Relaxed structures from a DFT study of Cl substituting for Al at the coincidence interface of NiAl(110) with bcc Ta(110)

They can include metastable forms and reference structures, such as a clean host or a free molecule. Learned potentials proposed many of the starting structures, and made any amorphous part.

A periodic cell (Al47ClNi48Ta36), relaxed in r2SCAN with the first 21 atoms held:
132
Lattice="8.5906 0 0 2.8635 8.0993 0 1.9081 0.719 25.8135" pbc="T T T"
Ta 4.364 1.773 21.035
Ta 7.228 1.773 21.035
Ta 10.091 1.773 21.035
Ta 4.667 7.039 21.037
Ta 7.531 7.039 21.037
Ta 10.395 7.039 21.037
Ta 3.089 4.404 21.104
Ta 5.953 4.404 21.104
Ta 8.816 4.404 21.104
Ni 4.522 8.462 23.332
Ni 7.386 8.462 23.332
Ni 10.249 8.462 23.332
Al 3.049 2.422 23.39
Al 5.913 2.422 23.39
Al 8.776 2.422 23.39
Ni 4.52 4.415 23.36
Ni 7.384 4.415 23.36
Ni 10.247 4.415 23.36
Al 5.99 6.406 23.39
Al 8.854 6.406 23.39
Al 11.718 6.406 23.39
Al 1.165 1.644 1.609
Al 4.028 1.644 1.61
Al 6.892 1.645 1.608
Ni 2.6 3.668 1.61
Ni 5.463 3.668 1.61
Ni 8.326 3.667 1.609
Al 4.034 5.694 1.606
Al 6.897 5.694 1.607
Al 9.761 5.694 1.606
Ni 5.463 7.719 1.599
Ni 8.327 7.719 1.6
Ni 11.19 7.718 1.598
Ni 2.591 1.628 3.635
Ni 5.458 1.628 3.634
Ni 8.319 1.629 3.633
Al 4.024 3.656 3.631
Al 6.889 3.658 3.63
Al 9.751 3.656 3.631
Ni 2.592 5.682 3.626
Ni 5.456 5.686 3.628
Ni 8.323 5.684 3.626
Al 4.022 7.707 3.624
Al 6.889 7.707 3.623
Al 9.753 7.707 3.623
Al 4.016 5.673 5.649
Al 6.882 5.675 5.646
Ni 5.448 7.704 5.64
Ni 8.322 7.703 5.644
Ni 11.172 7.703 5.644
Al 1.149 1.625 5.659
Al 4.022 1.623 5.655
Al 6.884 1.625 5.658
Ni 2.584 3.645 5.657
Ni 5.453 3.648 5.652
Ni 8.311 3.655 5.658
Al 9.748 5.674 5.652
Ni 2.582 1.609 7.674
Ni 5.456 1.612 7.69
Ni 8.294 1.615 7.698
Al 4.012 3.629 7.665
Al 6.872 3.627 7.68
Al 9.729 3.634 7.676
Ni 2.58 5.647 7.678
Ni 5.444 5.654 7.667
Ni 8.306 5.659 7.668
Al 4.011 7.682 7.66
Al 6.882 7.684 7.654
Al 9.751 7.681 7.687
Ni 8.28 7.661 9.644
Al 4.003 1.582 9.705
Al 9.741 1.587 9.697
Ni 2.566 3.598 9.669
Ni 5.413 3.591 9.684
Ni 8.281 3.583 9.693
Al 4.015 5.644 9.694
Al 6.864 5.626 9.687
Al 9.716 5.665 9.715
Ni 5.461 7.676 9.659
Ni 11.229 7.664 9.672
Al 6.856 1.545 9.79
Al 6.787 3.539 11.715
Al 3.926 3.697 11.712
Al 9.718 3.708 11.7
Ni 8.163 5.472 11.719
Ni 11.22 5.653 11.718
Al 4.196 7.639 11.722
Al 6.959 7.604 11.687
Ni 2.563 1.644 11.763
Ni 5.216 1.687 11.82
Ni 8.486 1.686 11.775
Ni 5.454 5.588 11.755
Cl 10.026 7.674 12.457
Ta 9.756 5.702 14.031
Ta 4.045 5.771 14.027
Ta 6.907 5.779 14.009
Ta 2.372 3.122 14.086
Ta 5.234 3.16 14.088
Ta 8.112 3.16 14.088
Ta 5.801 8.465 14.068
Ta 5.702 0.4 14.167
Ta 8.739 0.41 14.152
Ta 4.085 1.734 16.406
Ta 6.953 1.738 16.399
Ta 9.828 1.731 16.419
Ta 3.127 4.44 16.418
Ta 5.988 4.446 16.422
Ta 8.855 4.435 16.419
Ta 4.973 7.123 16.42
Ta 7.833 7.114 16.434
Ta 10.705 7.115 16.413
Ta 5.054 3.084 18.706
Ta 7.911 3.084 18.703
Ta 10.784 3.079 18.704
Ta 4.018 5.75 18.703
Ta 6.88 5.754 18.705
Ta 9.746 5.75 18.701
Ta 5.949 8.465 18.75
Ta 8.815 8.47 18.751
Ta 11.678 8.468 18.75
Ni 4.504 2.358 25.4
Ni 7.367 2.357 25.4
Ni 10.231 2.358 25.399
Al 5.945 4.404 25.401
Al 8.808 4.404 25.4
Al 11.673 4.404 25.401
Ni 4.524 6.453 25.398
Ni 7.387 6.453 25.398
Ni 10.251 6.453 25.399
Al 5.946 8.455 25.38
Al 8.81 8.454 25.38
Al 11.673 8.454 25.379

A periodic cell (Al47ClNi48Ta36), relaxed in r2SCAN with the first 21 atoms held:
132
Lattice="8.5906 0 0 2.8635 8.0993 0 1.9081 0.719 25.8135" pbc="T T T"
Ta 4.364 1.773 21.035
Ta 7.228 1.773 21.035
Ta 10.091 1.773 21.035
Ta 4.667 7.039 21.037
Ta 7.531 7.039 21.037
Ta 10.395 7.039 21.037
Ta 3.089 4.404 21.104
Ta 5.953 4.404 21.104
Ta 8.816 4.404 21.104
Ni 4.522 8.462 23.332
Ni 7.386 8.462 23.332
Ni 10.249 8.462 23.332
Al 3.049 2.422 23.39
Al 5.913 2.422 23.39
Al 8.776 2.422 23.39
Ni 4.52 4.415 23.36
Ni 7.384 4.415 23.36
Ni 10.247 4.415 23.36
Al 5.99 6.406 23.39
Al 8.854 6.406 23.39
Al 11.718 6.406 23.39
Al 1.188 1.713 1.609
Al 4.053 1.713 1.611
Al 6.916 1.713 1.61
Ni 2.623 3.739 1.608
Ni 5.488 3.739 1.608
Ni 8.35 3.74 1.607
Al 4.058 5.762 1.607
Al 6.922 5.763 1.606
Al 9.785 5.763 1.605
Ni 5.487 7.786 1.601
Ni 8.35 7.787 1.601
Ni 11.215 7.787 1.601
Ni 2.627 1.731 3.635
Ni 5.494 1.731 3.636
Ni 8.356 1.73 3.635
Al 4.059 3.758 3.629
Al 6.926 3.758 3.63
Al 9.787 3.759 3.628
Ni 2.627 5.789 3.625
Ni 5.494 5.787 3.627
Ni 8.358 5.79 3.625
Al 4.06 7.808 3.625
Al 6.925 7.809 3.626
Al 9.788 7.809 3.626
Ni 5.5 3.771 5.648
Al 4.067 5.799 5.646
Al 6.932 5.801 5.648
Ni 5.496 7.827 5.645
Al 1.201 1.751 5.658
Al 4.062 1.753 5.655
Al 6.935 1.751 5.66
Ni 2.626 3.772 5.652
Ni 8.367 3.772 5.653
Al 9.791 5.801 5.651
Ni 8.364 7.828 5.65
Ni 11.227 7.82 5.651
Ni 2.628 1.773 7.69
Ni 5.502 1.775 7.675
Ni 8.381 1.77 7.699
Al 4.065 3.8 7.656
Al 6.936 3.801 7.664
Al 9.788 3.803 7.69
Ni 2.642 5.826 7.668
Ni 5.503 5.83 7.667
Ni 8.367 5.836 7.677
Al 9.809 7.849 7.674
Al 4.076 7.856 7.676
Al 6.935 7.854 7.663
Ni 2.667 3.831 9.645
Al 4.077 1.809 9.706
Al 6.932 1.805 9.699
Ni 5.485 3.812 9.66
Ni 8.307 3.828 9.674
Al 6.931 5.849 9.695
Al 9.822 5.829 9.715
Al 4.083 5.866 9.688
Ni 5.531 7.902 9.682
Ni 8.381 7.894 9.667
Ni 11.258 7.911 9.691
Al 9.816 1.85 9.792
Al 3.986 3.898 11.687
Al 6.752 3.862 11.72
Ni 8.316 5.85 11.716
Ni 11.375 6.032 11.721
Al 7.02 7.807 11.712
Al 9.818 7.795 11.7
Al 4.161 7.96 11.716
Ni 2.858 1.718 11.82
Ni 8.186 1.717 11.78
Ni 5.513 1.763 11.763
Ni 5.494 5.912 11.759
Cl 9.51 3.85 12.457
Ta 4.037 5.746 14.011
Ta 6.902 5.75 14.028
Ta 9.778 5.824 14.032
Ta 5.151 3.057 14.068
Ta 5.719 8.355 14.092
Ta 8.581 8.404 14.089
Ta 11.432 8.357 14.092
Ta 2.384 3.014 14.161
Ta 7.941 3.005 14.151
Ta 4.035 1.675 16.402
Ta 6.883 1.678 16.418
Ta 9.755 1.67 16.395
Ta 3.1 4.404 16.422
Ta 5.96 4.396 16.41
Ta 8.819 4.406 16.404
Ta 4.946 7.071 16.431
Ta 7.806 7.077 16.428
Ta 10.671 7.08 16.431
Ta 5.026 3.067 18.703
Ta 7.89 3.065 18.701
Ta 10.751 3.064 18.7
Ta 3.997 5.725 18.707
Ta 6.86 5.728 18.706
Ta 9.723 5.728 18.703
Ta 11.657 8.447 18.75
Ta 5.926 8.446 18.75
Ta 8.789 8.451 18.753
Ni 4.516 2.384 25.401
Ni 7.379 2.384 25.401
Ni 10.243 2.384 25.4
Al 5.958 4.432 25.401
Al 8.821 4.432 25.4
Al 11.685 4.432 25.4
Ni 4.536 6.479 25.398
Ni 7.399 6.479 25.398
Ni 10.263 6.478 25.397
Al 5.959 8.482 25.38
Al 8.822 8.482 25.38
Al 11.686 8.482 25.38

A periodic cell (Al47ClNi48Ta36), relaxed in r2SCAN with the first 21 atoms held:
132
Lattice="8.5906 0 0 2.8635 8.0993 0 1.9081 0.719 25.8135" pbc="T T T"
Ta 4.364 1.773 21.035
Ta 7.228 1.773 21.035
Ta 10.091 1.773 21.035
Ta 4.667 7.039 21.037
Ta 7.531 7.039 21.037
Ta 10.395 7.039 21.037
Ta 3.089 4.404 21.104
Ta 5.953 4.404 21.104
Ta 8.816 4.404 21.104
Ni 4.522 8.462 23.332
Ni 7.386 8.462 23.332
Ni 10.249 8.462 23.332
Al 3.049 2.422 23.39
Al 5.913 2.422 23.39
Al 8.776 2.422 23.39
Ni 4.52 4.415 23.36
Ni 7.384 4.415 23.36
Ni 10.247 4.415 23.36
Al 5.99 6.406 23.39
Al 8.854 6.406 23.39
Al 11.718 6.406 23.39
Al 1.176 1.683 1.613
Al 4.04 1.683 1.612
Al 6.905 1.685 1.612
Ni 2.61 3.705 1.609
Ni 5.474 3.711 1.603
Ni 8.34 3.711 1.604
Al 4.043 5.732 1.599
Al 6.911 5.734 1.597
Al 9.774 5.733 1.6
Ni 5.472 7.754 1.592
Ni 8.341 7.759 1.599
Ni 11.202 7.757 1.596
Ni 2.61 1.69 3.644
Ni 5.475 1.684 3.641
Ni 8.338 1.688 3.645
Al 4.043 3.713 3.629
Al 6.906 3.714 3.621
Al 9.769 3.716 3.631
Ni 2.61 5.741 3.616
Ni 5.476 5.744 3.605
Ni 8.339 5.749 3.613
Al 4.042 7.767 3.624
Al 6.902 7.768 3.615
Al 9.775 7.765 3.626
Ni 8.324 3.719 5.646
Al 4.059 5.749 5.622
Al 6.898 5.747 5.628
Al 9.766 5.747 5.638
Ni 5.482 7.786 5.642
Ni 8.325 7.772 5.635
Al 1.177 1.699 5.662
Al 4.043 1.7 5.662
Al 6.905 1.696 5.66
Ni 2.611 3.722 5.662
Ni 5.484 3.711 5.651
Ni 11.205 7.777 5.659
Ni 2.667 5.752 7.563
Ni 8.284 5.754 7.601
Ni 2.618 1.716 7.689
Ni 5.473 1.711 7.691
Ni 8.326 1.688 7.697
Al 4.059 3.723 7.672
Al 6.906 3.729 7.688
Al 9.738 3.705 7.661
Ni 5.476 5.756 7.658
Al 4.065 7.794 7.674
Al 6.909 7.78 7.683
Al 9.744 7.795 7.655
Al 4.049 1.702 9.736
Al 6.892 1.699 9.739
Al 9.782 1.73 9.739
Ni 2.659 3.628 9.724
Ni 8.275 3.647 9.721
Ni 5.463 3.704 9.722
Al 4.207 5.765 9.708
Al 6.975 5.758 9.714
Cl 10.333 5.773 9.724
Ni 5.483 7.816 9.719
Ni 8.301 7.86 9.714
Ni 11.267 7.908 9.736
Al 6.863 3.76 11.738
Al 6.942 7.759 11.737
Ni 2.62 1.728 11.801
Ni 5.465 1.711 11.805
Ni 8.325 1.703 11.791
Al 4.026 3.764 11.753
Al 9.7 3.752 11.76
Ni 5.475 5.766 11.778
Al 4.108 7.78 11.753
Al 9.777 7.769 11.764
Ni 8.267 5.752 11.863
Ni 11.253 5.776 11.89
Ta 4.04 5.772 14.037
Ta 6.9 5.767 14.041
Ta 9.765 5.765 14.036
Ta 2.468 3.129 14.092
Ta 5.333 3.128 14.101
Ta 8.192 3.132 14.097
Ta 5.627 8.403 14.104
Ta 8.481 8.395 14.108
Ta 11.347 8.403 14.094
Ta 4.058 1.709 16.39
Ta 6.922 1.708 16.388
Ta 9.786 1.71 16.385
Ta 3.116 4.427 16.426
Ta 5.981 4.429 16.43
Ta 8.846 4.429 16.428
Ta 4.948 7.101 16.442
Ta 7.814 7.098 16.442
Ta 10.678 7.099 16.434
Ta 5.042 3.073 18.702
Ta 7.907 3.073 18.701
Ta 10.77 3.073 18.701
Ta 4.007 5.741 18.711
Ta 6.871 5.741 18.713
Ta 9.736 5.742 18.711
Ta 5.932 8.463 18.749
Ta 8.796 8.463 18.75
Ta 11.659 8.463 18.747
Ni 4.51 2.373 25.403
Ni 7.374 2.373 25.403
Ni 10.237 2.373 25.402
Al 5.95 4.419 25.399
Al 8.816 4.419 25.399
Al 11.679 4.419 25.399
Ni 4.53 6.469 25.393
Ni 7.393 6.468 25.394
Ni 10.258 6.468 25.394
Al 5.951 8.471 25.377
Al 8.817 8.471 25.379
Al 11.679 8.472 25.378

A periodic cell (Al47ClNi48Ta36), relaxed in r2SCAN with the first 21 atoms held:
132
Lattice="8.5906 0 0 2.8635 8.0993 0 1.9081 0.719 25.8135" pbc="T T T"
Ta 4.364 1.773 21.035
Ta 7.228 1.773 21.035
Ta 10.091 1.773 21.035
Ta 4.667 7.039 21.037
Ta 7.531 7.039 21.037
Ta 10.395 7.039 21.037
Ta 3.089 4.404 21.104
Ta 5.953 4.404 21.104
Ta 8.816 4.404 21.104
Ni 4.522 8.462 23.332
Ni 7.386 8.462 23.332
Ni 10.249 8.462 23.332
Al 3.049 2.422 23.39
Al 5.913 2.422 23.39
Al 8.776 2.422 23.39
Ni 4.52 4.415 23.36
Ni 7.384 4.415 23.36
Ni 10.247 4.415 23.36
Al 5.99 6.406 23.39
Al 8.854 6.406 23.39
Al 11.718 6.406 23.39
Al 1.177 1.67 1.605
Al 4.04 1.669 1.602
Al 6.907 1.671 1.601
Ni 2.612 3.691 1.607
Ni 5.474 3.693 1.601
Ni 8.341 3.7 1.609
Al 4.044 5.719 1.609
Al 6.91 5.72 1.608
Al 9.776 5.72 1.611
Ni 5.475 7.741 1.602
Ni 8.341 7.747 1.593
Ni 11.202 7.749 1.596
Ni 2.614 1.659 3.626
Ni 5.477 1.664 3.613
Ni 8.335 1.667 3.624
Al 4.045 3.694 3.626
Al 6.903 3.695 3.623
Al 9.774 3.69 3.631
Ni 2.615 5.719 3.637
Ni 5.474 5.727 3.631
Ni 8.339 5.714 3.633
Al 4.04 7.744 3.625
Al 6.912 7.74 3.622
Al 9.772 7.74 3.622
Al 1.179 1.667 5.643
Al 4.061 1.668 5.64
Al 6.891 1.662 5.641
Ni 5.478 3.702 5.65
Ni 8.325 3.679 5.647
Al 9.77 5.724 5.645
Ni 8.339 7.731 5.648
Ni 5.477 7.75 5.641
Ni 2.623 3.686 5.657
Al 4.047 5.717 5.655
Al 6.907 5.719 5.653
Ni 11.203 7.738 5.653
Ni 2.687 1.662 7.612
Ni 8.264 1.663 7.616
Al 9.763 3.766 7.606
Ni 5.475 1.676 7.701
Al 4.06 3.711 7.675
Al 6.888 3.704 7.675
Ni 2.61 5.717 7.692
Ni 5.489 5.724 7.682
Ni 8.327 5.721 7.69
Al 4.048 7.713 7.663
Al 6.922 7.746 7.672
Al 9.76 7.741 7.677
Cl 9.781 1.979 9.456
Ni 5.462 3.679 9.728
Ni 2.683 3.78 9.713
Ni 8.249 3.762 9.719
Al 6.899 5.735 9.725
Al 9.761 5.739 9.721
Al 4.06 5.754 9.719
Ni 5.546 7.712 9.686
Ni 11.151 7.709 9.688
Ni 8.346 7.771 9.728
Al 4.07 1.671 9.764
Al 6.877 1.67 9.767
Al 4.001 3.75 11.746
Al 6.873 3.753 11.747
Al 4.083 7.738 11.709
Al 6.927 7.754 11.735
Al 9.826 7.754 11.738
Ni 5.469 1.699 11.816
Al 9.722 3.807 11.783
Ni 5.476 5.737 11.781
Ni 11.209 5.75 11.769
Ni 8.331 5.774 11.772
Ni 2.586 1.704 11.912
Ni 8.351 1.714 11.914
Ta 4.044 5.764 14.031
Ta 6.908 5.768 14.027
Ta 9.77 5.779 14.037
Ta 2.467 3.143 14.103
Ta 5.332 3.134 14.095
Ta 8.195 3.138 14.107
Ta 5.626 8.386 14.097
Ta 8.493 8.395 14.093
Ta 11.365 8.384 14.096
Ta 4.061 1.709 16.384
Ta 6.925 1.707 16.386
Ta 9.789 1.707 16.389
Ta 3.125 4.431 16.431
Ta 5.99 4.427 16.426
Ta 8.851 4.432 16.431
Ta 4.95 7.095 16.438
Ta 7.812 7.1 16.435
Ta 10.677 7.099 16.44
Ta 5.045 3.072 18.7
Ta 7.908 3.073 18.701
Ta 10.773 3.072 18.701
Ta 4.01 5.741 18.711
Ta 6.873 5.743 18.71
Ta 9.736 5.742 18.711
Ta 5.934 8.463 18.746
Ta 8.797 8.463 18.747
Ta 11.661 8.464 18.747
Ni 4.509 2.367 25.397
Ni 7.373 2.368 25.396
Ni 10.239 2.367 25.396
Al 5.95 4.415 25.398
Al 8.817 4.415 25.399
Al 11.679 4.415 25.4
Ni 4.53 6.463 25.399
Ni 7.393 6.461 25.401
Ni 10.258 6.463 25.402
Al 5.953 8.463 25.379
Al 8.815 8.464 25.379
Al 11.68 8.464 25.377

A slab (Al47ClNi48Ta36), relaxed in r2SCAN with the first 21 atoms held:
132
Lattice="8.5906 0 0 2.8635 8.0993 0 0 0 36.48" pbc="T T F"
Ta 1.503 1.775 13.38
Ta 4.367 1.775 13.38
Ta 7.23 1.775 13.38
Ta 3.086 4.408 13.448
Ta 5.95 4.408 13.448
Ta 8.814 4.408 13.448
Ta 4.67 7.041 13.38
Ta 7.533 7.041 13.38
Ta 10.397 7.041 13.38
Ni 1.654 0.359 15.676
Ni 4.518 0.359 15.676
Ni 7.381 0.359 15.676
Al 3.048 2.416 15.734
Al 5.911 2.416 15.734
Al 8.775 2.416 15.734
Ni 1.654 4.408 15.704
Ni 4.518 4.408 15.704
Ni 7.382 4.408 15.704
Al 3.125 6.4 15.734
Al 5.989 6.4 15.734
Al 8.852 6.4 15.734
Cl 10.4 7.338 4.654
Ta 0.274 0.432 6.459
Ta 3.08 0.368 6.497
Ta 5.906 0.392 6.47
Ta 2.123 3.037 6.511
Ta 4.986 3.051 6.496
Ta 7.856 3.067 6.529
Ta 4.074 5.744 6.51
Ta 9.717 5.692 6.454
Ta 6.897 5.77 6.516
Ta 4.049 1.711 8.749
Ta 6.913 1.705 8.739
Ta 3.085 4.408 8.724
Ta 5.952 4.404 8.734
Ta 4.979 7.11 8.735
Ta 7.843 7.117 8.734
Ta 10.707 7.112 8.696
Ta 1.198 1.713 8.775
Ta 8.81 4.402 8.762
Ta 2.168 3.086 11.05
Ta 7.889 3.07 11.049
Ta 4.007 5.739 11.043
Ta 6.876 5.74 11.049
Ta 9.736 5.747 11.046
Ta 0.219 0.352 11.094
Ta 3.081 0.357 11.098
Ta 5.948 0.359 11.089
Ta 5.03 3.078 11.056
Al 0.223 0.359 17.729
Al 3.086 0.359 17.729
Al 5.95 0.359 17.73
Ni 1.645 2.361 17.748
Ni 4.509 2.361 17.747
Ni 7.372 2.361 17.745
Al 3.086 4.409 17.748
Al 5.95 4.409 17.748
Al 8.813 4.408 17.748
Ni 4.529 6.457 17.745
Ni 7.391 6.457 17.748
Ni 10.255 6.456 17.747
Ni 1.655 0.36 19.77
Ni 4.518 0.359 19.771
Ni 7.381 0.358 19.77
Al 3.084 2.384 19.771
Al 5.948 2.384 19.771
Al 8.809 2.384 19.77
Ni 1.654 4.409 19.773
Ni 4.52 4.409 19.771
Ni 7.38 4.409 19.771
Al 3.09 6.433 19.77
Al 5.952 6.434 19.771
Al 8.816 6.433 19.771
Al 0.223 0.359 21.798
Al 3.084 0.36 21.8
Al 5.952 0.359 21.8
Ni 1.653 2.382 21.791
Ni 4.518 2.376 21.793
Ni 7.382 2.38 21.795
Al 3.088 4.408 21.794
Al 5.95 4.409 21.796
Al 8.812 4.41 21.794
Ni 4.518 6.438 21.795
Ni 7.382 6.442 21.793
Ni 10.247 6.436 21.791
Ni 1.647 0.359 23.829
Ni 4.518 0.36 23.824
Ni 7.39 0.36 23.829
Al 3.08 2.381 23.821
Al 5.957 2.384 23.822
Al 8.813 2.386 23.822
Ni 1.655 4.409 23.815
Ni 4.516 4.403 23.817
Ni 7.384 4.416 23.817
Al 3.087 6.432 23.822
Al 5.943 6.435 23.822
Al 8.82 6.437 23.821
Ni 4.519 2.37 25.836
Al 3.087 4.404 25.834
Al 5.95 4.409 25.828
Al 8.813 4.415 25.834
Ni 7.381 6.449 25.836
Al 0.223 0.36 25.867
Al 3.065 0.359 25.851
Al 5.971 0.36 25.851
Ni 1.638 2.381 25.863
Ni 7.399 2.389 25.874
Ni 4.501 6.43 25.874
Ni 10.262 6.438 25.863
Ni 4.518 0.36 27.822
Al 3.095 2.387 27.846
Al 5.938 2.386 27.849
Ni 1.655 4.41 27.824
Ni 4.52 4.411 27.834
Ni 7.38 4.408 27.834
Al 5.962 6.433 27.849
Al 8.805 6.431 27.846
Ni 1.64 0.357 27.905
Ni 7.396 0.363 27.905
Al 8.818 2.369 27.924
Al 3.082 6.45 27.924
Ni 1.759 2.421 29.766
Ni 4.515 2.391 29.776
Ni 7.283 2.409 29.765
Ni 4.617 6.41 29.765
Ni 7.385 6.428 29.776
Ni 10.141 6.397 29.766
Al 3.107 0.362 29.947
Al 5.929 0.357 29.947
Al 3.093 4.431 29.95
Al 8.807 4.388 29.95
Al 5.95 4.409 29.974

A slab (Al47ClNi48Ta36), relaxed in r2SCAN with the first 21 atoms held:
132
Lattice="8.5906 0 0 2.8635 8.0993 0 0 0 36.48" pbc="T T F"
Ta 1.503 1.775 13.38
Ta 4.367 1.775 13.38
Ta 7.23 1.775 13.38
Ta 3.086 4.408 13.448
Ta 5.95 4.408 13.448
Ta 8.814 4.408 13.448
Ta 4.67 7.041 13.38
Ta 7.533 7.041 13.38
Ta 10.397 7.041 13.38
Ni 1.654 0.359 15.676
Ni 4.518 0.359 15.676
Ni 7.381 0.359 15.676
Al 3.048 2.416 15.734
Al 5.911 2.416 15.734
Al 8.775 2.416 15.734
Ni 1.654 4.408 15.704
Ni 4.518 4.408 15.704
Ni 7.382 4.408 15.704
Al 3.125 6.4 15.734
Al 5.989 6.4 15.734
Al 8.852 6.4 15.734
Ta 0.223 0.358 6.506
Ta 3.086 0.358 6.505
Ta 5.95 0.358 6.506
Ta 2.13 3.047 6.504
Ta 4.993 3.047 6.504
Ta 7.857 3.047 6.504
Ta 4.043 5.769 6.504
Ta 6.906 5.769 6.504
Ta 9.77 5.769 6.504
Ta 1.19 1.705 8.745
Ta 4.053 1.705 8.745
Ta 6.917 1.706 8.745
Ta 3.086 4.408 8.727
Ta 5.95 4.408 8.727
Ta 8.813 4.408 8.727
Ta 4.983 7.111 8.745
Ta 7.846 7.111 8.745
Ta 10.71 7.111 8.745
Ta 2.167 3.079 11.049
Ta 5.03 3.079 11.049
Ta 7.894 3.079 11.049
Ta 4.006 5.737 11.049
Ta 6.869 5.737 11.049
Ta 9.733 5.737 11.049
Ta 0.223 0.358 11.101
Ta 3.086 0.358 11.101
Ta 5.95 0.358 11.101
Al 0.223 0.36 17.729
Al 3.086 0.36 17.73
Al 5.95 0.36 17.729
Ni 1.645 2.362 17.747
Ni 4.509 2.362 17.747
Ni 7.372 2.362 17.744
Al 3.086 4.41 17.748
Al 5.95 4.41 17.748
Al 8.813 4.409 17.749
Ni 4.528 6.458 17.746
Ni 7.392 6.457 17.748
Ni 10.255 6.457 17.747
Ni 1.653 0.361 19.771
Ni 4.52 0.362 19.77
Ni 7.381 0.361 19.768
Al 3.085 2.386 19.77
Al 5.948 2.387 19.771
Al 8.809 2.387 19.77
Ni 1.655 4.41 19.773
Ni 4.519 4.411 19.771
Ni 7.381 4.414 19.774
Al 3.089 6.435 19.771
Al 5.952 6.436 19.771
Al 8.817 6.435 19.772
Al 0.221 0.362 21.797
Al 3.085 0.362 21.797
Al 5.953 0.359 21.8
Ni 1.654 2.383 21.79
Ni 4.519 2.377 21.794
Ni 7.38 2.383 21.794
Al 3.089 4.41 21.795
Al 5.949 4.411 21.795
Al 8.812 4.411 21.798
Ni 4.518 6.442 21.795
Ni 7.382 6.442 21.795
Ni 10.247 6.436 21.795
Ni 1.652 0.366 23.823
Ni 4.515 0.352 23.819
Ni 7.388 0.361 23.831
Al 3.086 2.385 23.821
Al 5.952 2.383 23.825
Al 8.811 2.389 23.818
Ni 1.66 4.412 23.818
Ni 4.519 4.407 23.819
Ni 7.376 4.414 23.82
Al 3.092 6.437 23.822
Al 5.942 6.436 23.822
Al 8.817 6.438 23.825
Ni 1.647 2.396 25.847
Ni 4.516 2.378 25.847
Al 3.096 4.417 25.844
Al 5.941 4.413 25.843
Al 8.814 4.419 25.823
Ni 7.365 6.449 25.843
Al 0.225 0.367 25.866
Al 3.072 0.366 25.851
Al 5.962 0.363 25.856
Ni 7.39 2.389 25.864
Ni 4.51 6.443 25.874
Ni 10.271 6.447 25.854
Al 3.089 2.399 27.845
Al 5.942 2.382 27.85
Ni 1.646 4.426 27.813
Ni 7.397 4.41 27.821
Al 8.818 6.437 27.82
Ni 1.664 0.365 27.892
Ni 4.501 0.352 27.853
Ni 7.395 0.358 27.91
Al 8.819 2.366 27.895
Ni 4.518 4.439 27.899
Al 5.948 6.436 27.878
Al 3.089 6.462 27.925
Ni 1.724 2.41 29.742
Ni 7.445 6.398 29.733
Ni 4.511 2.361 29.779
Ni 7.318 2.359 29.756
Ni 4.569 6.288 29.842
Ni 10.142 6.373 29.755
Al 5.994 4.339 29.943
Al 3.057 4.371 29.949
Al 5.936 0.34 29.96
Al 3.093 0.367 29.985
Al 8.808 4.361 29.955
Cl 4.712 7.589 31.683
